Relaxed structures from a DFT study of the asymmetric 35.4° grain boundary (1 -4 1)/(-11 -4 5) (Σ27) in L12 Al3Sc

They can include metastable forms and reference structures, such as a clean host or a free molecule. Learned potentials proposed many of the starting structures, and made any amorphous part.

A form of the boundary (300 Al and 100 Sc atoms), relaxed in r2SCAN:
400
Lattice="13.5538 0 -0.0003 -6.1608 15.6828 0.007 -5.8455 2.6112 33.0384" pbc="T T T"
Sc 6.777 0 0
Sc -1.846 10.45 0.012
Al -0.611 13.057 0.029
Al -0.615 1.891 0.469
Al 0.607 4.504 0.478
Al 1.847 7.112 0.491
Al 3.078 9.72 0.501
Al 4.322 12.344 0.494
Al 5.547 14.956 0.494
Al 4.307 1.149 0.923
Sc 5.552 3.784 0.921
Al 6.78 6.397 0.922
Sc 8.013 8.997 0.968
Al -4.315 11.609 0.976
Sc -3.083 14.214 0.963
Al 9.242 0.435 1.447
Al 10.48 3.062 1.426
Al -1.834 5.691 1.443
Al -0.605 8.284 1.501
Al 0.615 10.878 1.503
Al 1.843 13.504 1.477
Sc 1.825 2.315 1.922
Al 3.078 4.935 1.923
Sc 4.314 7.553 1.927
Al 5.555 10.159 1.945
Al -5.559 15.391 1.925
Sc 6.766 12.785 1.957
Al 6.79 1.604 2.372
Al 8.013 4.227 2.385
Al 9.265 6.837 2.389
Al -3.041 9.453 2.427
Al -1.815 12.036 2.443
Al -0.613 14.643 2.404
Sc 11.694 0.875 2.887
Al -0.63 3.5 2.883
Sc 0.617 6.112 2.915
Al 1.854 8.704 2.931
Sc 3.105 11.345 2.902
Al 4.312 13.95 2.935
Al 4.327 2.704 3.251
Al 5.588 5.401 3.331
Al -3.112 15.784 3.32
Al 6.792 7.97 3.38
Al 7.993 10.611 3.372
Al -4.32 13.208 3.38
Sc 10.481 4.679 3.808
Al 9.248 2.039 3.861
Al -1.804 7.243 3.939
Al 0.625 12.492 3.944
Sc 1.854 15.111 3.866
Sc -0.614 9.843 4.036
Al 1.765 3.923 4.313
Al 0.529 1.297 4.362
Al 3.076 6.571 4.368
Al 4.361 9.13 4.374
Al 5.51 11.79 4.393
Al 6.745 14.413 4.415
Al 5.533 0.573 4.69
Sc 9.308 8.444 4.742
Sc 6.784 3.247 4.783
Al 8.075 5.853 4.834
Al -3.088 11.071 4.778
Sc -1.858 13.62 4.838
Al 1.942 10.352 5.156
Al 11.725 2.536 5.295
Al 4.259 4.288 5.403
Al -0.626 5.104 5.415
Al 3.054 12.984 5.4
Al 4.328 15.574 5.358
Sc 2.963 1.715 5.569
Al 0.612 7.586 5.593
Al 6.78 9.56 5.723
Sc -5.586 12.243 5.755
Al -4.352 14.846 5.831
Sc 5.601 6.859 5.89
Al 9.252 3.626 6.155
Al 7.977 1.052 6.252
Al -3.069 6.184 6.406
Al 0.595 14.183 6.358
Al -0.713 11.449 6.629
Sc 2.141 5.31 6.809
Al 3.215 8.026 6.751
Al -1.703 8.666 6.828
Sc 4.24 10.733 6.849
Al 5.475 13.394 6.76
Al 5.43 2.079 6.92
Al 0.381 3.063 6.859
Al -4.217 10.172 6.999
Al -1.821 15.35 7.024
Sc -6.744 15.994 6.975
Al 8.28 7.67 7.195
Al -3.271 12.799 7.424
Al 10.456 1.711 7.482
Al 7.5 5.24 7.536
Al 1.353 9.717 7.47
Al 5.007 4.478 7.866
Sc 3.146 14.771 7.928
Al 1.671 12.27 7.972
Al 2.741 2.585 8.121
Al 6.847 10.813 8.085
Sc -1.007 5.786 8.377
Al 1.294 7.353 8.511
Al 10.132 4.242 8.617
Sc 7.582 2.645 8.695
Al -5.9 13.598 8.768
Al 6.214 7.567 8.888
Al -2.384 10.649 8.866
Sc -0.864 13.503 8.941
Sc -3.754 15.459 9.018
Al 5.11 0.963 9.225
Al 3.746 6.374 9.189
Al -1.067 2.964 9.35
Al -4.839 9.196 9.277
Al 1.363 4.625 9.456
Sc 5.026 12.531 9.481
Al 2.786 10.726 9.711
Al -2.328 7.987 9.85
Sc 0.081 9.565 9.845
Al 9.956 1.492 9.928
Sc 8.789 6.437 10.033
Al 1.306 15.683 10.005
Al 6.363 4.935 10.211
Al -3.569 12.804 10.214
Sc 3.87 3.499 10.43
Al 5.196 9.764 10.352
Al 1.349 1.955 10.536
Al -5.958 11.38 10.517
Sc -7.208 15.971 10.547
Al 2.598 8.291 10.76
Al 0.095 6.827 10.903
Al 3.832 14.611 10.94
Al -2.313 5.275 10.968
Sc 1.463 13.039 11.028
Al 8.785 3.759 11.157
Al -1.067 11.676 11.279
Al 6.339 2.275 11.356
Sc -3.524 10.132 11.502
Al -2.379 16.456 11.538
Sc 5.115 7.133 11.627
Al 7.559 8.612 11.606
Al -4.772 14.941 11.655
Al 2.606 5.655 11.827
Al 6.294 13.462 11.875
Sc 0.135 4.137 11.975
Al 3.87 11.937 12.036
Al -2.283 2.587 12.091
Al 1.383 10.452 12.224
Sc 8.758 1.126 12.42
Al -1.08 8.963 12.364
Al 0.14 15.272 12.434
Al -3.527 7.441 12.489
Al 7.56 5.951 12.63
Sc -2.317 13.813 12.654
Al 5.083 4.476 12.8
Al -4.763 12.323 12.869
Al 2.603 2.951 12.956
Sc 6.314 10.799 13.004
Al 0.136 1.448 13.083
Al 3.853 9.296 13.114
Sc 1.371 7.792 13.329
Al 5.098 15.645 13.279
Al -1.087 6.293 13.461
Al 2.628 14.127 13.467
Sc -3.528 4.775 13.582
Al 0.163 12.667 13.629
Al 7.549 3.306 13.775
Al -2.297 11.171 13.821
Sc 5.086 1.792 13.932
Al -4.778 9.636 13.979
Al 6.3 8.134 14.101
Al -3.551 15.983 14.093
Al 3.85 6.639 14.245
Sc -5.999 14.484 14.263
Al 1.387 5.132 14.41
Al 5.086 12.987 14.441
Al -1.074 3.626 14.559
Sc 2.628 11.475 14.6
Al 10.022 2.132 14.743
Al 0.159 9.982 14.771
Sc -2.309 8.483 14.917
Al 1.375 16.298 14.918
Al -4.769 6.967 15.053
Al -1.078 14.816 15.072
Sc 6.315 5.471 15.21
Al -3.539 13.325 15.253
Al 3.85 3.972 15.381
Al -6.002 11.827 15.419
Sc 1.387 2.477 15.542
Al 5.085 10.321 15.563
Al 2.63 8.811 15.709
Al -7.233 16.656 15.699
Al 0.153 7.312 15.873
Sc 3.852 15.165 15.886
Al -2.312 5.806 16.023
Al 1.393 13.658 16.051
Al 8.787 4.316 16.187
Sc -1.071 12.165 16.217
Al 6.318 2.81 16.357
Al -3.538 10.662 16.38
Al 3.854 1.313 16.519
Sc -6.003 9.154 16.519
Al 5.084 7.646 16.657
Al -4.771 15.498 16.68
Sc 2.617 6.143 16.821
Al -7.24 13.992 16.85
Al 0.154 4.651 16.986
Al 3.859 12.502 17.014
Sc -2.306 3.143 17.151
Al 1.394 10.996 17.164
Al 8.78 1.653 17.338
Al -1.083 9.497 17.328
Al -3.538 7.987 17.474
Sc 0.16 15.831 17.495
Al 7.549 6.481 17.618
Al -2.303 14.336 17.656
Al 5.086 4.983 17.784
Sc -4.768 12.837 17.827
Al 2.625 3.492 17.965
Al 6.316 11.342 17.984
Al 0.172 2.011 18.119
Sc 3.856 9.826 18.12
Al 1.388 8.326 18.267
Al -8.475 16.176 18.294
Sc -1.081 6.833 18.437
Al 2.62 14.682 18.478
Al -3.539 5.321 18.596
Al 0.16 13.176 18.628
Sc 7.546 3.825 18.775
Al -2.303 11.669 18.792
Al 5.098 2.325 18.944
Al -4.753 10.174 18.936
Al 6.325 8.673 19.059
Sc -3.539 16.517 19.105
Al 3.844 7.138 19.216
Al -6.002 15.003 19.262
Al 1.384 5.641 19.408
Sc 5.074 13.533 19.455
Al -1.081 4.182 19.57
Al 2.634 12.015 19.577
Sc 0.176 10.516 19.708
Al -3.551 2.664 19.758
Al -2.306 9.012 19.923
Sc -4.767 7.51 20.033
Al 1.411 16.86 19.954
Al -1.056 15.357 20.081
Al 6.31 5.986 20.168
Al -3.536 13.833 20.237
Sc 3.864 4.495 20.383
Al -6.013 12.358 20.407
Al 5.074 10.868 20.549
Al 1.407 3.036 20.603
Sc -7.212 17.182 20.617
Al 2.627 9.345 20.673
Al 0.164 7.857 20.813
Al 3.83 15.721 20.946
Al -2.323 6.371 21.001
Sc 1.411 14.172 21.062
Al -4.747 4.847 21.163
Al -1.059 12.653 21.21
Al 6.319 3.368 21.382
Al -6.012 9.696 21.431
Sc -3.568 11.175 21.41
Al 3.926 1.852 21.499
Sc 5.071 8.176 21.535
Al -4.792 16.034 21.681
Al 2.614 6.633 21.759
Al -7.239 14.549 21.88
Sc 0.084 5.27 22.01
Al -2.285 3.697 22.097
Al 1.451 11.482 22.134
Al 3.86 13.034 22.07
Al -1.051 10.017 22.277
Sc 8.754 2.338 22.49
Al 7.505 6.929 22.52
Al 0.198 16.353 22.501
Sc -2.324 14.81 22.607
Al -3.649 8.544 22.685
Al 5.115 5.504 22.823
Al -4.816 13.373 22.826
Al 0.24 2.625 23.032
Sc -7.242 11.872 23.004
Al -8.41 16.816 23.109
Sc 1.466 8.743 23.192
Al 3.875 10.321 23.188
Al -1.239 7.582 23.326
Sc -3.479 5.777 23.556
Al 0.184 13.683 23.581
Al 2.613 15.345 23.687
Al 6.386 9.112 23.76
Al -2.199 11.934 23.848
Al -3.563 17.346 23.812
Sc 5.301 2.849 24.019
Sc 2.411 4.805 24.096
Al -4.667 10.741 24.149
Al 3.931 7.659 24.171
Al 7.447 4.71 24.269
Sc -6.035 15.664 24.342
Al -8.585 14.066 24.42
Al 0.253 10.956 24.526
Sc 2.554 12.523 24.66
Al -1.194 15.723 24.916
Al -5.3 7.496 24.952
Sc -1.599 3.537 25.109
Al -0.124 6.038 25.065
Al -3.461 13.831 25.171
Al -5.953 13.068 25.501
Al 4.818 5.509 25.613
Al 0.194 8.591 25.567
Al -8.91 16.598 25.555
Al -6.733 10.638 25.842
Al 3.368 2.958 26.013
Al 5.764 8.137 26.038
Sc 8.291 2.314 26.062
Al -3.883 16.229 26.117
Sc -2.693 7.576 26.188
Al 3.249 9.642 26.209
Sc -0.594 12.998 26.228
Al 1.165 15.246 26.178
Al -3.928 4.914 26.277
Al -1.668 10.282 26.287
Al 2.259 6.86 26.408
Al 4.616 12.124 26.631
Al 0.951 4.125 26.679
Al -6.43 17.256 26.785
Al -7.706 14.682 26.882
Sc -4.054 11.449 27.147
Al 5.899 3.462 27.206
Sc 7.133 6.065 27.282
Al -5.233 8.748 27.314
Al 0.935 10.723 27.445
Sc -1.417 16.594 27.468
Al -1.507 5.325 27.637
Al 2.173 13.204 27.622
Al -2.712 14.021 27.634
Al -2.781 2.734 27.679
Al -10.178 15.772 27.742
Al -0.395 7.956 27.881
Sc 3.405 4.689 28.199
Al -6.528 12.456 28.203
Al 4.635 7.238 28.259
Sc -7.761 9.864 28.295
Sc -5.237 15.061 28.254
Al -3.986 17.736 28.347
Al -5.198 3.896 28.623
Al -3.963 6.518 28.644
Al -2.814 9.179 28.663
Al -1.529 11.738 28.669
Al -0.218 14.385 28.724
Al 1.018 17.012 28.675
Sc 2.161 8.466 29.001
Al 0.922 5.816 29.093
Al 3.351 11.065 29.098
Sc -0.307 3.198 29.171
Sc -8.934 13.629 29.229
Al -7.701 16.27 29.176
Al 4.659 2.525 29.717
Al 5.867 5.101 29.657
Al -6.446 7.698 29.665
Al -5.245 10.338 29.657
Al -4.042 12.908 29.706
Al -2.78 15.604 29.786
Al -2.765 4.359 30.102
Sc -1.559 6.964 30.135
Al -0.307 9.604 30.106
Sc 0.929 12.197 30.122
Al 2.177 14.808 30.154
Sc -10.147 17.433 30.15
Al 2.159 3.665 30.633
Al 3.362 6.273 30.594
Al 4.588 8.855 30.61
Al -7.718 11.471 30.648
Al -6.467 14.081 30.652
Al -5.243 16.704 30.665
Al 7.106 2.918 31.112
Sc -5.219 5.524 31.08
Al -4.008 8.149 31.092
Sc -2.768 10.755 31.11
Al -1.531 13.373 31.114
Sc -0.278 15.993 31.115
Al 0.932 7.43 31.534
Al 2.152 10.024 31.536
Al -0.296 4.804 31.56
Al 3.381 12.618 31.594
Al -8.933 15.247 31.611
Al -7.695 17.874 31.591
Sc 4.63 4.095 32.074
Al 5.862 6.699 32.061
Sc -6.466 9.312 32.069
Al -5.233 11.911 32.115
Sc -4.005 14.525 32.116
Al -2.76 17.159 32.115
Al -4 3.353 32.543
Al -2.775 5.964 32.543
Al -1.531 8.588 32.536
Al -0.3 11.197 32.546
Al 0.939 13.804 32.559
Al 2.162 16.418 32.568
Al 2.158 5.251 33.008
Sc 3.393 7.858 33.025
Al -8.926 10.453 33.038

A form of the boundary (294 Al and 98 Sc atoms), relaxed in r2SCAN:
392
Lattice="13.5538 0 0.0128 -6.1608 15.6828 0.0002 1.1667 3.4926 32.3586" pbc="T T T"
Al 0 0 0
Al 4.933 10.455 0.03
Sc 6.159 13.07 0.011
Al 6.159 1.887 0.476
Al 7.384 4.494 0.485
Al 8.623 7.105 0.49
Al -3.685 9.734 0.485
Al -2.453 12.344 0.483
Al -1.219 14.952 0.47
Sc 11.087 1.156 0.948
Al -1.235 3.778 0.936
Sc -0.003 6.387 0.942
Al 1.234 9.013 0.968
Sc 2.471 11.619 0.991
Al 3.695 14.217 0.973
Al 2.461 0.432 1.432
Al 3.7 3.071 1.429
Al 4.933 5.655 1.428
Al 6.181 8.27 1.446
Al 7.398 10.894 1.473
Al -4.924 13.505 1.453
Sc 9.838 4.933 1.94
Al -2.461 7.545 1.922
Sc -1.225 10.187 1.944
Sc 1.226 15.377 1.946
Al 8.624 2.309 1.969
Al 0.016 12.786 1.961
Al -0.022 1.586 2.413
Al 1.234 4.212 2.372
Al 2.462 6.829 2.382
Al 3.719 9.463 2.42
Al 6.163 14.669 2.433
Al 4.934 12.069 2.465
Al 4.924 0.877 2.888
Sc 6.147 3.485 2.884
Sc 8.655 8.719 2.895
Al -3.678 11.341 2.916
Sc -2.454 13.947 2.887
Al 7.366 6.084 2.963
Al 11.149 2.782 3.324
Al -0.012 7.995 3.345
Al 3.723 15.728 3.342
Al -1.221 5.362 3.35
Al 1.258 10.61 3.4
Al 2.48 13.181 3.442
Sc 2.44 2.034 3.777
Al 3.717 4.624 3.833
Sc 4.881 7.285 3.807
Al 6.208 9.887 3.91
Sc 7.425 12.497 3.868
Al -4.954 15.109 3.854
Al 7.294 1.279 4.347
Al 8.525 4.002 4.424
Al 9.884 6.502 4.359
Al -2.486 9.17 4.357
Al -1.222 11.818 4.398
Al -0.003 14.372 4.417
Sc 1.286 5.814 4.737
Al 2.439 8.435 4.743
Al 0.046 3.219 4.815
Sc 12.252 0.627 4.947
Sc 3.76 10.927 4.925
Al 4.971 13.614 4.857
Al 7.396 7.735 5.179
Al -2.462 15.594 5.244
Al 9.744 1.789 5.33
Al 8.656 10.365 5.341
Al 4.908 2.491 5.368
Al -3.663 12.994 5.356
Al -1.218 6.94 5.709
Sc -0.049 9.639 5.72
Sc 11.169 4.298 5.8
Sc 2.532 14.818 5.833
Sc 5.903 5.222 5.855
Al 1.266 12.239 5.901
Al 1.205 0.995 6.172
Al 2.485 3.494 6.286
Al 7.382 14.115 6.281
Al 6.287 11.544 6.372
Al 4.918 8.107 6.515
Al -2.519 10.78 6.735
Al 8.829 5.281 6.827
Sc 9.841 8.062 6.798
Al -0.394 16.138 6.812
Sc 7.634 2.603 6.869
Sc -1.168 13.366 6.944
Al 1.239 7.577 6.98
Al 0.265 4.995 7.196
Al 3.372 5.893 7.171
Al 3.882 12.426 7.268
Al 12.827 2.603 7.495
Al 2.223 10.185 7.496
Al -3.598 14.863 7.529
Al 7.269 7.094 7.654
Al 10.422 1.317 7.756
Al 7.572 9.696 7.847
Sc 8.785 12.274 7.934
Al -1.201 8.276 8.062
Al 1.679 15.658 8.273
Sc 4.413 3.272 8.407
Al 4.957 9.931 8.398
Al 6.818 4.646 8.523
Al 2.009 1.696 8.607
Al -0.417 11.021 8.713
Sc 6.913 15.787 8.658
Al 11.597 5.074 8.788
Al 2.96 8.036 8.916
Al 4.267 14.456 8.881
Sc 1.694 12.922 9.03
Al 9.287 3.596 9.13
Al 0.552 6.591 9.276
Al -1.806 16.136 9.419
Al 6.753 2.074 9.531
Sc -3.093 9.953 9.471
Sc 5.45 6.9 9.681
Al 8.214 8.18 9.807
Al 6.646 13.2 9.809
Al -4.355 14.65 9.919
Sc 0.591 3.84 10.023
Al 3.031 5.377 9.952
Al 4.235 11.843 10.049
Al 11.714 2.352 10.119
Al 1.832 10.226 10.219
Al 10.614 7.187 10.338
Sc 3.063 16.608 10.449
Al -0.57 8.808 10.525
Sc -1.847 13.396 10.499
Al 0.553 15.045 10.615
Al 8.033 5.679 10.691
Sc 6.755 10.521 10.837
Al 5.505 4.251 10.912
Al 9.196 12.041 10.892
Al 3.075 2.708 10.984
Al -5.537 16.875 11.143
Al 4.276 9.093 11.177
Al 5.546 15.386 11.288
Sc 1.847 7.577 11.513
Al 3.054 13.92 11.48
Sc 10.516 4.547 11.595
Al -0.614 6.038 11.603
Al 0.584 12.386 11.654
Al 8.002 3.089 11.842
Al -1.881 10.903 11.872
Sc 5.515 1.574 12.018
Al 9.235 9.416 12.017
Al 6.736 7.893 12.136
Al -3.069 15.705 12.096
Al 4.301 6.397 12.331
Al 5.528 12.732 12.409
Sc 7.966 14.252 12.377
Al 1.835 4.869 12.497
Al 12.933 3.381 12.615
Sc 3.05 11.251 12.635
Al 10.463 1.911 12.797
Al 0.603 9.756 12.869
Sc -1.871 8.232 12.985
Al 1.821 16.082 12.972
Al 9.23 6.734 13.064
Al -0.668 14.561 13.093
Al -3.094 13.07 13.243
Sc 6.754 5.238 13.31
Al 7.973 11.564 13.392
Al 4.288 3.736 13.457
Sc 1.842 2.211 13.58
Al 5.532 10.092 13.559
Al 3.077 8.595 13.806
Al 6.758 16.425 13.754
Sc 4.301 14.919 13.9
Al 0.592 7.07 13.981
Al 11.68 5.567 14.086
Al 1.82 13.43 14.063
Al 9.232 4.082 14.235
Sc -0.633 11.923 14.26
Al 6.769 2.576 14.415
Al 10.452 10.423 14.406
Sc 7.991 8.902 14.543
Al -1.866 16.753 14.567
Al 5.526 7.416 14.739
Al -4.325 15.253 14.724
Sc 3.066 5.92 14.914
Al 6.749 13.753 14.884
Al 0.603 4.406 15.049
Al 4.298 12.261 15.029
Sc 11.692 2.919 15.216
Al 1.832 10.764 15.236
Al -0.63 9.258 15.403
Al 3.065 17.101 15.37
Al 10.453 7.745 15.533
Sc 0.596 15.597 15.53
Al 8.002 6.247 15.691
Al -1.869 14.094 15.691
Sc 9.218 12.6 15.835
Al 5.527 4.749 15.872
Al 3.063 3.248 16.023
Al 6.755 11.089 15.982
Al 0.599 1.753 16.178
Sc 4.295 9.594 16.178
Al 5.527 15.939 16.333
Al 1.835 8.099 16.374
Sc -0.628 6.588 16.521
Al 3.064 14.439 16.484
Al 10.46 5.094 16.666
Al 0.589 12.941 16.665
Sc 7.995 3.591 16.826
Al -1.862 11.443 16.823
Al 5.525 2.087 16.986
Al 9.221 9.93 16.953
Al 6.758 8.424 17.12
Sc -3.101 16.269 17.141
Al 4.292 6.927 17.327
Al 7.988 14.782 17.307
Sc 5.525 13.268 17.442
Al 1.841 5.435 17.472
Al 12.915 3.934 17.632
Al 3.064 11.772 17.617
Al 10.456 2.435 17.789
Sc 0.599 10.285 17.813
Al 1.821 16.611 17.941
Al -1.862 8.765 17.951
Sc 9.223 7.265 18.097
Al -0.642 15.105 18.121
Al 6.77 5.758 18.294
Al -3.089 13.621 18.27
Al 7.999 12.118 18.375
Sc 4.29 4.269 18.457
Al 1.833 2.763 18.603
Al 5.513 10.593 18.55
Al 3.058 9.096 18.798
Sc 6.749 16.976 18.776
Al 4.302 15.452 18.899
Al 0.618 7.624 18.964
Sc 1.837 13.95 19.046
Al 11.685 6.118 19.113
Al 9.258 4.626 19.263
Al -0.64 12.454 19.292
Al 6.769 3.106 19.384
Sc 10.462 10.956 19.371
Al 7.988 9.432 19.487
Al -1.872 17.277 19.559
Sc 5.54 7.937 19.721
Al -4.343 15.807 19.741
Al 3.063 6.456 19.947
Al 6.755 14.319 19.859
Sc 0.624 4.936 19.979
Al 4.29 12.791 20.025
Al 1.854 11.295 20.22
Al 11.66 3.483 20.26
Al -0.645 9.772 20.339
Sc 3.075 17.614 20.339
Al 10.471 8.284 20.484
Al 0.589 16.099 20.514
Al 8.006 6.802 20.702
Sc 6.744 11.611 20.843
Al 9.205 13.15 20.753
Sc -1.925 14.641 20.761
Al 5.536 5.268 20.876
Al 3.044 3.802 21.068
Al 14.127 2.313 21.213
Al 4.314 10.095 21.179
Al 3.085 14.937 21.444
Al 5.516 16.48 21.372
Al -0.606 7.147 21.464
Sc 1.835 8.667 21.519
Al 8.037 4.142 21.741
Al 0.557 13.509 21.666
Al 9.161 10.38 21.831
Sc 5.527 2.579 21.907
Sc 10.437 5.792 21.857
Al -2.024 12.001 22.018
Al 6.758 8.962 22.137
Al -3.124 16.836 22.237
Al 4.355 7.345 22.307
Sc 7.999 15.348 22.334
Al 12.945 4.538 22.438
Al 5.559 13.811 22.404
Al 1.945 5.987 22.547
Al 0.376 11.008 22.55
Sc 3.141 12.288 22.675
Al 1.838 17.114 22.825
Al 10.396 3.052 22.937
Sc 11.683 9.234 22.885
Al 8.038 12.597 23.08
Al -0.697 15.591 23.226
Sc 6.896 6.266 23.326
Al 5.631 11.152 23.441
Al 4.323 4.732 23.475
Al 9.007 8.166 23.643
Al -3.006 14.114 23.568
Sc 1.677 3.401 23.698
Al 6.581 17.491 23.749
Al 1.772 14.542 23.833
Sc 4.178 15.916 23.949
Al 3.633 9.257 23.958
Al 6.911 3.53 24.083
Al 9.791 10.912 24.294
Sc -0.195 6.913 24.423
Al 1.018 9.492 24.509
Al -1.831 17.871 24.6
Al 1.321 12.094 24.702
Al 12.189 4.325 24.827
Al 6.367 9.003 24.86
Al -4.237 16.585 24.861
Al 4.709 6.761 25.088
Al 5.218 13.295 25.185
Al 8.325 14.193 25.16
Sc 9.758 5.822 25.412
Al 7.351 11.61 25.376
Al 8.985 3.05 25.544
Al -0.238 13.907 25.529
Sc 0.956 16.584 25.487
Al 11.109 8.408 25.621
Sc -1.25 11.126 25.558
Al 3.672 11.081 25.841
Al 2.303 7.644 25.984
Al 1.208 5.073 26.075
Al 6.105 15.694 26.07
Al 7.386 18.193 26.184
Sc 6.059 4.37 26.523
Al 7.324 6.949 26.455
Sc 2.688 13.966 26.501
Sc 8.64 9.549 26.636
Al 9.808 12.248 26.647
Sc -2.579 14.89 26.556
Al 12.254 6.194 27
Al -0.066 8.823 27.015
Al 3.682 16.697 26.988
Al -1.154 17.399 27.026
Al 11.052 3.594 27.112
Al 1.195 11.453 27.177
Sc 4.83 8.261 27.432
Sc -3.662 18.561 27.409
Al 3.62 5.574 27.5
Al 8.544 15.969 27.541
Al 6.151 10.753 27.613
Sc 7.304 13.373 27.619
Al 8.594 4.816 27.939
Al 0.065 15.186 27.932
Al 9.812 7.37 27.958
Al 11.076 10.018 27.999
Al -1.293 12.686 27.998
Al 1.296 17.909 28.009
Al 2.382 9.301 28.446
Al 13.544 4.079 28.502
Sc 1.166 6.691 28.488
Sc 3.709 11.903 28.549
Al 4.874 14.564 28.523
Sc 6.151 17.153 28.579
Al 6.11 6.007 28.915
Al 4.867 3.46 29.014
Al 7.332 8.577 28.957
Al 8.602 11.193 29.011
Al 9.811 13.826 29.006
Al -2.558 16.406 29.032
Al 12.269 7.847 29.44
Al 1.224 13.104 29.393
Sc 11.045 5.241 29.469
Sc -0.065 10.469 29.461
Sc 2.443 15.702 29.472
Al 3.666 18.311 29.468
Al 2.427 4.519 29.923
Al 3.657 7.119 29.891
Al 4.871 9.725 29.936
Al 8.613 17.602 29.943
Al 6.128 12.359 29.974
Al 7.357 14.976 29.984
Sc 7.364 3.811 30.41
Al 8.574 6.402 30.395
Sc 9.815 9.001 30.412
Al 11.051 11.643 30.434
Sc -1.248 14.255 30.416
Al -0.034 16.879 30.387
Al 13.515 5.682 30.903
Al 1.192 8.294 30.883
Al 2.409 10.918 30.91
Al 3.657 13.533 30.928
Al 4.89 16.117 30.928
Al 6.129 18.756 30.924
Al 4.895 4.971 31.383
Sc 6.119 7.568 31.365
Al 7.357 10.175 31.388
Sc 8.594 12.8 31.414
Al 9.826 15.41 31.42
Sc -2.496 18.032 31.408
Al 9.81 4.236 31.886
Al 11.044 6.844 31.873
Al 12.275 9.454 31.872
Al -0.032 12.083 31.866
Al 1.206 14.694 31.871
Al 2.431 17.301 31.88
Sc 2.431 6.118 32.345
Al 3.657 8.732 32.326
Sc 4.863 11.334 32.359
